Relaxed crystal structures

CsCd(NO2)3 (R3), relaxed in PBE:
{"group": "R3", "cell": {"a": 7.927, "c": 9.637}, "sites": [["Cs", "3a", 0, 0, 0], ["Cd", "3a", 0, 0, 0.4656], ["N", "9b", 0.1811, 0.3871, 0.3075], ["O", "9b", 0.016, 0.2372, 0.2896], ["O", "9b", 0.1036, 0.7211, 0.407]]}

Ga3O3(PO4) (R3m), relaxed in PBE:
{"group": "R3m", "cell": {"a": 8.014, "c": 6.82}, "sites": [["Ga", "9b", 0.1301, 0.8699, 0], ["P", "3a", 0, 0, 0.5882], ["O", "3a", 0, 0, 0.8226], ["O", "9b", 0.2073, 0.7927, 0.7716], ["O", "9b", 0.2269, 0.7731, 0.1964]]}

Al3O3(PO4) (R3m), relaxed in PBE:
{"group": "R3m", "cell": {"a": 7.78, "c": 6.577}, "sites": [["Al", "9b", 0.1274, 0.8726, 0], ["P", "3a", 0, 0, 0.5824], ["O", "3a", 0, 0, 0.8261], ["O", "9b", 0.2066, 0.7934, 0.7724], ["O", "9b", 0.2245, 0.7755, 0.188]]}

H3POF6 (R3), relaxed in PBE:
{"group": "R3", "cell": {"a": 5.843, "c": 14.524}, "sites": [["P", "3a", 0, 0, 0], ["O", "3a", 0, 0, 0.5435], ["H", "9b", 0.1407, 0.1793, 0.5657], ["F", "9b", 1.0377, 0.7926, 0.9299], ["F", "9b", -0.0374, 0.2091, 0.0601]]}

Be4OF6 (R3), relaxed in PBE:
{"group": "R3", "cell": {"a": 7.287, "c": 6.925}, "sites": [["O", "3a", 0, 0, 0], ["Be", "3a", 0, 0, 0.2463], ["Be", "9b", 0.1923, 0.2382, 0.9295], ["F", "9b", 0.1705, 0.4379, 0.9858], ["F", "9b", 0.2182, 0.2619, 0.7048]]}

LiBe3F7 (R3), relaxed in PBE:
{"group": "R3", "cell": {"a": 7.51, "c": 6.955}, "sites": [["F", "3a", 0, 0, 0], ["Li", "3a", 0, 0, 0.506], ["Be", "9b", 0.1935, 0.2589, 0.9792], ["F", "9b", 0.1492, 0.4102, 0.0693], ["F", "9b", 0.2186, 0.2813, 0.7534]]}

K3SiF7 (R-3), relaxed in PBE:
{"group": "R-3", "cell": {"a": 7.947, "c": 10.084}, "sites": [["K", "9d", 0.5, 0, 0.5], ["Si", "3b", 0, 0, 0.5], ["F", "3a", 0, 0, 0], ["F", "18f", 0.0315, 0.1904, 0.5976]]}

Li3SiF7 (R3), relaxed in PBE:
{"group": "R3", "cell": {"a": 7.461, "c": 7.642}, "sites": [["F", "3a", 0, 0, 0], ["Si", "3a", 0, 0, 0.5365], ["Li", "9b", 0.1856, 0.2556, 0.9259], ["F", "9b", 0.1872, 0.4547, 0.0787], ["F", "9b", 0.1516, 0.2127, 0.6693]]}

LiMg(HF2)3 (R-3m), relaxed in PBE:
{"group": "R-3m", "cell": {"a": 9.065, "c": 5.56}, "sites": [["Li", "3a", 0, 0, 0], ["Mg", "3b", 0, 0, 0.5], ["H", "9e", 0.5, 0, 0], ["F", "18h", 0.0974, 0.9026, 0.269]]}

Ca4OCl6 (R3), relaxed in PBE:
{"group": "R3", "cell": {"a": 11.61, "c": 7.302}, "sites": [["O", "3a", 0, 0, 0], ["Ca", "3a", 0, 0, 0.3196], ["Ca", "9b", 0.2007, 0.0548, 0.89], ["Cl", "9b", -0.0486, 0.202, 0.2621], ["Cl", "9b", 0.1508, 0.2026, 0.6268]]}

Ca4OCl6 (R3m), relaxed in PBE:
{"group": "R3m", "cell": {"a": 11.881, "c": 7.133}, "sites": [["O", "3a", 0, 0, 0], ["Ca", "3a", 0, 0, 0.3135], ["Ca", "9b", 0.1998, 0.0999, 0.9086], ["Cl", "9b", 0.1293, 0.2586, 0.1726], ["Cl", "9b", 0.1021, 0.2042, 0.6502]]}

Be4OF6 (F-43m), relaxed in PBE:
{"group": "F-43m", "cell": {"a": 7.68}, "sites": [["Be", "16e", 0.125, 0.125, 0.125], ["O", "4a", 0, 0, 0], ["F", "24g", 0.0191, 0.25, 0.25]]}
